Relaxed crystal structures

NaYPd6O8 (Pm-3), relaxed in r2SCAN:
{"group": "Pm-3", "cell": {"a": 5.755}, "sites": [["Na", "1a", 0, 0, 0], ["Y", "1b", 0.5, 0.5, 0.5], ["Pd", "6f", 0.2488, 0, 0.5], ["O", "8i", 0.2585, 0.2585, 0.2585]]}

Ba4Sr2Y3Sb3O18 (P1), relaxed in r2SCAN:
{"group": "P1", "cell": {"a": 5.935, "b": 5.923, "c": 13.263, "alpha": 102.81, "beta": 103.1, "gamma": 90.28}, "sites": [["Ba", "1a", 0, 0, 0], ["Ba", "1a", 0.168, 0.1702, 0.3336], ["Ba", "1a", 0.3383, 0.3346, 0.6691], ["Ba", "1a", 0.6696, 0.6675, 0.3342], ["Sr", "1a", 0.5077, 0.4964, 0.0002], ["Sr", "1a", 0.8462, 0.8263, 0.6636], ["Y", "1a", 0.2556, 0.7531, 0.5021], ["Y", "1a", 0.5846, 0.0824, 0.1659], ["Y", "1a", 0.9201, 0.416, 0.8342], ["Sb", "1a", 0.0846, 0.5823, 0.1657], ["Sb", "1a", 0.4212, 0.9173, 0.8342], ["Sb", "1a", 0.7548, 0.2534, 0.5026], ["O", "1a", 0.188, 0.6878, 0.3241], ["O", "1a", 0.1663, 0.7157, 0.85], ["O", "1a", 0.2186, 0.187, 0.8364], ["O", "1a", 0.3057, 0.3306, 0.1671], ["O", "1a", 0.304, 0.8144, 0.6774], ["O", "1a", 0.3317, 0.7863, 0.1458], ["O", "1a", 0.5258, 0.0345, 0.9911], ["O", "1a", 0.5195, 0.0338, 0.5195], ["O", "1a", 0.5324, 0.5042, 0.5019], ["O", "1a", 0.626, 0.6516, 0.8412], ["O", "1a", 0.6526, 0.1493, 0.3443], ["O", "1a", 0.6799, 0.1029, 0.8106], ["O", "1a", 0.8411, 0.3703, 0.1825], ["O", "1a", 0.8547, 0.3706, 0.6595], ["O", "1a", 0.8641, 0.8345, 0.1656], ["O", "1a", 0.9786, 0.0046, 0.5072], ["O", "1a", 0.9948, 0.4689, 0.4858], ["O", "1a", 0.9694, 0.4781, 0.009]]}

Y2Hf2O7 (Fd-3m), relaxed in r2SCAN:
{"group": "Fd-3m", "origin": 2, "cell": {"a": 10.457}, "sites": [["Y", "16c", 0, 0, 0], ["Hf", "16d", 0.5, 0.5, 0.5], ["O", "8a", 0.125, 0.125, 0.125], ["O", "48f", 0.4118, 0.125, 0.125]]}

Y4Zr3O12 (P-1), relaxed in r2SCAN:
{"group": "P-1", "cell": {"a": 6.319, "b": 6.371, "c": 6.553, "alpha": 99.88, "beta": 98.47, "gamma": 99.61}, "sites": [["Y", "2i", 0.3028, 0.1345, 0.6097], ["Y", "2i", 0.3873, 0.6995, 0.8659], ["Zr", "1a", 0, 0, 0], ["Zr", "2i", 0.1516, 0.6025, 0.3301], ["O", "2i", 0.0225, 0.6787, 0.8824], ["O", "2i", 0.0787, 0.9126, 0.3046], ["O", "2i", 0.1715, 0.4301, 0.5744], ["O", "2i", 0.3138, 0.0663, 0.9408], ["O", "2i", 0.4111, 0.8115, 0.5657], ["O", "2i", 0.4137, 0.5836, 0.1796]]}

CaYGaO4 (Pnma), relaxed in r2SCAN:
{"group": "Pnma", "cell": {"a": 11.355, "b": 6.561, "c": 5.288}, "sites": [["Ca", "4a", 0, 0, 0], ["Y", "4c", 0.2221, 0.25, 0.4971], ["Ga", "4c", 0.4033, 0.25, 0.9414], ["O", "4c", 0.0528, 0.25, 0.7075], ["O", "4c", 0.3997, 0.25, 0.2834], ["O", "8d", 0.1699, 0.5319, 0.2711]]}
